Relaxed structures: P63mc CdSe(10-10) on Pa-3 MgTe2(100)

5 cells of CdSe(10-10) on 3 of MgTe2(100), with [0001] along [010]; the film is strained by −0.1% and −2.4% in the plane and +1.4% along its normal. The learned potential PET-MAD placed the film on the substrate, for up to three pairs of terminations. DFT then relaxed up to 6 Å on each side of the interface, with the rest of the substrate held and the rest of the film rigid, and the same atoms of each slab alone.

The interface (60 Cd, 42 Mg, 60 Se and 84 Te atoms), relaxed in r2SCAN+rVV10:
246
Lattice="7.0431 0 0 0 21.1293 0 0 0 60.48" pbc="T T F"
Te 6.22 2.591 7.481
Te 4.353 6.107 7.484
Te 6.22 9.634 7.481
Te 4.353 13.15 7.484
Te 6.22 16.677 7.481
Te 4.353 20.193 7.484
Mg 3.66 3.488 8.556
Mg 6.907 7.017 8.56
Mg 3.66 10.531 8.556
Mg 6.907 14.06 8.56
Mg 3.66 17.574 8.556
Mg 6.907 21.103 8.56
Te 2.725 0.717 9.011
Te 0.804 4.244 9.01
Te 2.725 7.76 9.011
Te 0.804 11.287 9.01
Te 2.725 14.803 9.011
Te 0.804 18.33 9.01
Te 6.217 0.832 11.148
Te 4.345 4.352 11.145
Te 6.217 7.875 11.148
Te 4.345 11.395 11.145
Te 6.217 14.918 11.148
Te 4.345 18.438 11.145
Mg 3.476 0.029 11.831
Mg 0.043 3.551 11.83
Mg 3.476 7.072 11.831
Mg 0.043 10.594 11.83
Mg 3.476 14.116 11.831
Mg 0.043 17.637 11.83
Te 2.724 2.724 12.67
Te 0.797 6.246 12.67
Te 2.724 9.767 12.67
Te 0.797 13.289 12.67
Te 2.724 16.81 12.67
Te 0.797 20.332 12.67
Te 6.246 2.724 14.596
Te 4.319 6.246 14.596
Te 6.246 9.767 14.596
Te 4.319 13.289 14.596
Te 6.246 16.81 14.596
Te 4.319 20.332 14.596
Mg 0 0 15.394
Mg 3.522 3.522 15.394
Mg 0 7.043 15.394
Mg 3.522 10.565 15.394
Mg 0 14.086 15.394
Mg 3.522 17.608 15.394
Te 2.724 0.797 16.191
Te 0.797 4.319 16.191
Te 2.724 7.841 16.191
Te 0.797 11.362 16.191
Te 2.724 14.884 16.191
Te 0.797 18.405 16.191
Te 6.246 0.797 18.118
Te 4.319 4.319 18.118
Te 6.246 7.841 18.118
Te 4.319 11.362 18.118
Te 6.246 14.884 18.118
Te 4.319 18.405 18.118
Mg 3.522 0 18.915
Mg 0 3.522 18.915
Mg 3.522 7.043 18.915
Mg 0 10.565 18.915
Mg 3.522 14.086 18.915
Mg 0 17.608 18.915
Te 2.724 2.724 19.713
Te 0.797 6.246 19.713
Te 2.724 9.767 19.713
Te 0.797 13.289 19.713
Te 2.724 16.81 19.713
Te 0.797 20.332 19.713
Te 6.246 2.724 21.639
Te 4.319 6.246 21.639
Te 6.246 9.767 21.639
Te 4.319 13.289 21.639
Te 6.246 16.81 21.639
Te 4.319 20.332 21.639
Mg 0 0 22.437
Mg 3.522 3.522 22.437
Mg 0 7.043 22.437
Mg 3.522 10.565 22.437
Mg 0 14.086 22.437
Mg 3.522 17.608 22.437
Te 2.724 0.797 23.234
Te 0.797 4.319 23.234
Te 2.724 7.841 23.234
Te 0.797 11.362 23.234
Te 2.724 14.884 23.234
Te 0.797 18.405 23.234
Te 6.246 0.797 25.161
Te 4.319 4.319 25.161
Te 6.246 7.841 25.161
Te 4.319 11.362 25.161
Te 6.246 14.884 25.161
Te 4.319 18.405 25.161
Mg 7.012 3.484 25.936
Mg 3.538 7.083 25.929
Mg 0.049 10.587 25.939
Mg 3.495 14.085 26.004
Mg 0.032 17.563 25.961
Mg 3.54 21.091 25.984
Te 0.84 6.181 26.6
Te 2.719 2.692 26.701
Te 0.779 20.316 26.738
Te 2.78 9.774 26.816
Te 0.748 13.307 26.826
Te 2.801 16.825 26.858
Te 4.323 6.269 28.604
Te 6.292 9.767 28.634
Te 6.233 2.815 28.732
Te 4.177 13.224 28.824
Te 6.295 16.829 28.771
Te 4.255 20.426 28.847
Mg 0.059 7.061 29.128
Mg 6.992 0.129 29.333
Mg 3.516 3.587 29.283
Mg 6.833 14.052 29.623
Mg 3.686 10.381 29.703
Mg 3.761 17.649 29.807
Te 1.009 18.573 30.033
Te 0.917 4.505 30.106
Te 2.542 1.011 30.243
Te 2.643 7.733 30.225
Te 0.914 11.303 30.215
Te 2.544 14.887 30.359
Se 5.403 1.28 32.344
Se 4.89 9.83 32.308
Se 5.566 14.068 32.323
Se 4.843 18.21 32.294
Se 4.952 5.562 32.39
Cd 0.442 9.935 32.725
Cd 0.406 18.194 32.757
Cd 0.429 5.446 32.923
Cd 1.034 14.017 32.982
Cd 0.804 1.298 33.094
Cd 4.546 3.371 33.739
Cd 4.163 7.676 33.724
Cd 4.583 12.012 33.706
Cd 4.471 16.053 33.72
Cd 4.373 20.408 33.705
Se 1.473 7.726 33.789
Se 1.849 3.486 33.976
Se 1.888 11.81 33.987
Se 1.785 16.28 33.969
Se 1.714 20.183 33.965
Se 5.152 7.687 36.235
Se 5.244 3.445 36.305
Cd 0.765 7.691 36.349
Se 5.245 11.917 36.279
Se 5.217 16.126 36.272
Se 5.193 20.351 36.257
Cd 0.822 3.456 36.401
Cd 0.823 11.914 36.393
Cd 0.797 16.135 36.402
Cd 0.774 20.359 36.415
Se 1.73 1.345 37.636
Cd 4.372 1.34 37.624
Se 1.73 5.571 37.636
Cd 4.372 5.566 37.624
Se 1.73 9.797 37.636
Cd 4.372 9.792 37.624
Se 1.73 14.023 37.636
Cd 4.372 14.018 37.624
Se 1.73 18.249 37.636
Cd 4.372 18.244 37.624
Cd 0.851 1.345 40.129
Se 5.252 1.341 40.115
Cd 0.851 5.571 40.129
Se 5.252 5.567 40.115
Cd 0.851 9.797 40.129
Se 5.252 9.793 40.115
Cd 0.851 14.023 40.129
Se 5.252 14.019 40.115
Cd 0.851 18.249 40.129
Se 5.252 18.245 40.115
Se 1.73 3.458 41.437
Cd 4.372 3.453 41.424
Se 1.73 7.684 41.437
Cd 4.372 7.679 41.424
Se 1.73 11.91 41.437
Cd 4.372 11.905 41.424
Se 1.73 16.136 41.437
Cd 4.372 16.131 41.424
Se 1.73 20.362 41.437
Cd 4.372 20.357 41.424
Cd 0.851 3.458 43.93
Se 5.252 3.454 43.916
Cd 0.851 7.684 43.93
Se 5.252 7.68 43.916
Cd 0.851 11.91 43.93
Se 5.252 11.906 43.916
Cd 0.851 16.136 43.93
Se 5.252 16.132 43.916
Cd 0.851 20.362 43.93
Se 5.252 20.358 43.916
Se 1.73 1.345 45.238
Cd 4.372 1.34 45.225
Se 1.73 5.571 45.238
Cd 4.372 5.566 45.225
Se 1.73 9.797 45.238
Cd 4.372 9.792 45.225
Se 1.73 14.023 45.238
Cd 4.372 14.018 45.225
Se 1.73 18.249 45.238
Cd 4.372 18.244 45.225
Cd 0.851 1.345 47.73
Se 5.252 1.341 47.717
Cd 0.851 5.571 47.73
Se 5.252 5.567 47.717
Cd 0.851 9.797 47.73
Se 5.252 9.793 47.717
Cd 0.851 14.023 47.73
Se 5.252 14.019 47.717
Cd 0.851 18.249 47.73
Se 5.252 18.245 47.717
Cd 4.321 3.453 48.962
Cd 4.321 7.679 48.962
Cd 4.321 11.904 48.962
Cd 4.321 16.13 48.962
Cd 4.321 20.356 48.962
Se 1.68 3.458 49.073
Se 1.68 7.684 49.073
Se 1.68 11.91 49.073
Se 1.68 16.136 49.073
Se 1.68 20.362 49.073
Se 5.182 3.453 51.47
Se 5.182 7.679 51.47
Se 5.182 11.905 51.47
Se 5.182 16.131 51.47
Se 5.182 20.357 51.47
Cd 0.847 3.455 51.625
Cd 0.847 7.681 51.625
Cd 0.847 11.907 51.625
Cd 0.847 16.133 51.625
Cd 0.847 20.358 51.625
Cd 3.838 1.339 52.156
Cd 3.838 5.565 52.156
Cd 3.838 9.791 52.156
Cd 3.838 14.017 52.156
Cd 3.838 18.243 52.156
Se 1.482 1.342 53.033
Se 1.482 5.568 53.033
Se 1.482 9.794 53.033
Se 1.482 14.02 53.033
Se 1.482 18.246 53.033

The strained slab of P63mc CdSe(10-10) alone (60 Cd and 60 Se atoms), relaxed in r2SCAN+rVV10:
120
Lattice="7.0431 0 0 0 21.1293 0 0 0 34.56" pbc="T T F"
Se 5.002 1.341 6.926
Se 5.002 5.567 6.925
Se 5.003 9.793 6.925
Se 5 14.02 6.926
Se 5.001 18.245 6.924
Cd 0.315 1.341 7.801
Cd 0.316 5.566 7.801
Cd 0.316 9.792 7.801
Cd 0.313 14.019 7.803
Cd 0.315 18.244 7.802
Cd 4.365 3.454 8.331
Cd 4.366 7.68 8.332
Cd 4.365 11.906 8.331
Cd 4.365 16.133 8.332
Cd 4.366 20.357 8.332
Se 1.659 3.454 8.489
Se 1.659 7.679 8.488
Se 1.659 11.907 8.489
Se 1.659 16.133 8.489
Se 1.659 20.358 8.489
Se 5.2 3.453 10.884
Se 5.2 7.679 10.885
Se 5.199 11.905 10.884
Se 5.199 16.131 10.885
Se 5.2 20.357 10.885
Cd 0.796 3.455 10.996
Cd 0.797 7.681 10.995
Cd 0.796 11.907 10.996
Cd 0.797 16.133 10.995
Cd 0.797 20.359 10.996
Se 1.728 1.344 12.24
Cd 4.37 1.339 12.227
Se 1.728 5.57 12.24
Cd 4.37 5.564 12.227
Se 1.728 9.795 12.24
Cd 4.37 9.79 12.227
Se 1.728 14.021 12.24
Cd 4.37 14.016 12.227
Se 1.728 18.247 12.24
Cd 4.37 18.242 12.227
Cd 0.849 1.344 14.733
Se 5.25 1.34 14.719
Cd 0.849 5.57 14.733
Se 5.25 5.566 14.719
Cd 0.849 9.796 14.733
Se 5.25 9.791 14.719
Cd 0.849 14.021 14.733
Se 5.25 14.017 14.719
Cd 0.849 18.247 14.733
Se 5.25 18.243 14.719
Se 1.728 3.457 16.041
Cd 4.37 3.452 16.028
Se 1.728 7.683 16.041
Cd 4.37 7.677 16.028
Se 1.728 11.908 16.041
Cd 4.37 11.903 16.028
Se 1.728 16.134 16.041
Cd 4.37 16.129 16.028
Se 1.728 20.36 16.041
Cd 4.37 20.355 16.028
Cd 0.849 3.457 18.533
Se 5.25 3.453 18.519
Cd 0.849 7.683 18.533
Se 5.25 7.678 18.519
Cd 0.849 11.908 18.533
Se 5.25 11.904 18.519
Cd 0.849 16.134 18.533
Se 5.25 16.13 18.519
Cd 0.849 20.36 18.533
Se 5.25 20.356 18.519
Se 1.728 1.344 19.841
Cd 4.37 1.339 19.828
Se 1.728 5.57 19.841
Cd 4.37 5.564 19.828
Se 1.728 9.795 19.841
Cd 4.37 9.79 19.828
Se 1.728 14.021 19.841
Cd 4.37 14.016 19.828
Se 1.728 18.247 19.841
Cd 4.37 18.242 19.828
Cd 0.849 1.344 22.334
Se 5.25 1.34 22.32
Cd 0.849 5.57 22.334
Se 5.25 5.566 22.32
Cd 0.849 9.796 22.334
Se 5.25 9.791 22.32
Cd 0.849 14.021 22.334
Se 5.25 14.017 22.32
Cd 0.849 18.247 22.334
Se 5.25 18.243 22.32
Cd 4.32 3.451 23.565
Cd 4.32 7.677 23.565
Cd 4.32 11.903 23.565
Cd 4.32 16.129 23.565
Cd 4.32 20.355 23.565
Se 1.679 3.457 23.677
Se 1.679 7.683 23.677
Se 1.679 11.909 23.677
Se 1.679 16.134 23.677
Se 1.679 20.36 23.677
Se 5.181 3.451 26.074
Se 5.181 7.677 26.074
Se 5.181 11.903 26.074
Se 5.181 16.129 26.074
Se 5.181 20.355 26.074
Cd 0.845 3.453 26.228
Cd 0.845 7.679 26.228
Cd 0.845 11.905 26.228
Cd 0.845 16.131 26.228
Cd 0.845 20.357 26.228
Cd 3.837 1.338 26.76
Cd 3.837 5.564 26.76
Cd 3.837 9.789 26.76
Cd 3.837 14.015 26.76
Cd 3.837 18.241 26.76
Se 1.48 1.341 27.636
Se 1.48 5.566 27.636
Se 1.48 9.792 27.636
Se 1.48 14.018 27.636
Se 1.48 18.244 27.636
